Relaxed structures: Pa-3 PdAs2(110) on P4/nmm LaOF(100)

1 cell of PdAs2(110) on 2 of LaOF(100), with [001] along [001]; the film is strained by −3.5% and −4.5% in the plane and +3.9% along its normal. The learned potential PET-MAD placed the film on the substrate, for up to three pairs of terminations. DFT then relaxed up to 6 Å on each side of the interface, with the rest of the substrate held and the rest of the film rigid, and the same atoms of each slab alone.

The interface (24 As, 18 F, 18 La, 18 O and 12 Pd atoms), relaxed in r2SCAN+rVV10:
90
Lattice="0 5.7971 0 -8.1174 0 0 0 0 44.8" pbc="T T F"
O -8.114 0.122 6.996
O -4.055 0.122 6.996
La -6.089 1.296 7.085
La -2.03 1.296 7.085
F -8.111 2.889 7.067
F -4.052 2.889 7.067
La -4.059 4.572 8.924
La -0.001 4.572 8.924
O -6.089 0.053 8.993
O -2.031 0.053 8.993
F -6.088 2.913 9.015
F -2.029 2.913 9.015
F -4.058 2.899 11.047
F 0 2.899 11.047
O -4.059 5.788 11.041
O 0 5.788 11.041
La -6.09 1.248 11.081
La -2.031 1.248 11.081
O -6.088 0 13.083
O -2.029 0 13.083
F -6.088 2.899 13.083
F -2.029 2.899 13.083
La -4.059 4.543 13.083
La 0 4.543 13.083
O -4.059 0 15.113
O 0 0 15.113
La -6.088 1.254 15.113
La -2.029 1.254 15.113
F -4.059 2.899 15.113
F 0 2.899 15.113
O -6.088 0 17.142
O -2.029 0 17.142
F -6.088 2.899 17.142
F -2.029 2.899 17.142
La -4.059 4.543 17.142
La 0 4.543 17.142
F -8.112 2.903 19.125
F -4.062 2.889 19.104
O -4.058 0.009 19.199
La -6.091 1.25 19.174
La -2.024 1.253 19.166
O -8.116 5.746 19.199
F -5.945 2.923 21.094
F -2.161 2.933 21.066
La 0 4.471 21.185
O -6.11 5.735 21.243
O -2.003 5.744 21.233
La -4.058 4.507 21.254
F -8.111 2.077 21.839
F -4.038 2.708 22.897
La -6.108 1.254 23.103
La -2.047 1.25 23.079
O -4.045 5.787 23.384
O -8.113 0.098 23.556
As -0.47 3.437 24.766
Pd -3.758 0.038 25.691
As -4.774 2.257 25.729
Pd -0.015 5.608 25.738
As -2.731 3.611 25.861
As -7.946 2.088 26.668
As -5.925 5.074 26.759
As -2.822 0.619 27.861
Pd -5.851 2.869 27.885
Pd -1.809 2.847 28.014
As -0.835 5.094 27.979
As -5.894 0.601 28.83
As -3.864 3.53 29.14
As -6.906 3.51 30.12
Pd -3.879 5.75 30.105
Pd -7.902 5.761 30.133
As -0.773 2.208 30.157
As -3.85 2.18 31.127
As -1.819 5.078 31.325
Pd -1.794 2.845 32.344
Pd -5.917 2.851 32.319
As -4.937 5.098 32.309
As -6.935 0.595 32.369
As -1.776 0.611 33.349
As -7.902 3.488 33.693
As -4.833 2.174 34.431
Pd -3.865 5.743 34.421
As -2.875 3.535 34.508
Pd -7.92 5.755 34.688
As -7.837 2.186 35.807
As -5.811 5.058 35.896
As -2.894 0.698 36.613
Pd -1.915 2.953 36.632
Pd -5.602 2.745 36.666
As -0.89 5.121 36.933
As -5.034 0.589 37.819

The strained slab of Pa-3 PdAs2(110) alone (24 As and 12 Pd atoms), relaxed in r2SCAN+rVV10:
36
Lattice="0 5.7971 0 -8.1174 0 0 0 0 26.88" pbc="T T F"
As -0.579 3.281 6.842
As -4.767 2.082 7.781
As -2.74 3.479 8.037
Pd -0.044 5.538 8.042
Pd -3.751 5.717 8.081
As -7.97 2.075 8.822
As -5.937 4.98 8.91
Pd -5.85 2.769 10.013
As -2.789 0.598 10.161
Pd -1.795 2.808 10.233
As -0.843 5.043 10.258
As -5.883 0.514 10.993
As -3.881 3.457 11.332
As -6.871 3.448 12.315
Pd -3.879 5.686 12.329
As -0.746 2.164 12.376
Pd -7.877 5.709 12.356
As -3.839 2.125 13.342
As -1.808 5.023 13.54
Pd -5.905 2.795 14.535
As -4.926 5.043 14.524
As -6.924 0.54 14.585
Pd -1.783 2.789 14.56
As -1.765 0.555 15.565
As -7.891 3.433 15.908
As -4.822 2.118 16.647
Pd -3.854 5.688 16.637
As -2.864 3.48 16.724
Pd -7.909 5.7 16.903
As -7.826 2.131 18.023
As -5.8 5.003 18.112
As -2.883 0.642 18.829
Pd -1.904 2.897 18.848
Pd -5.591 2.69 18.881
As -0.879 5.066 19.148
As -5.023 0.534 20.034
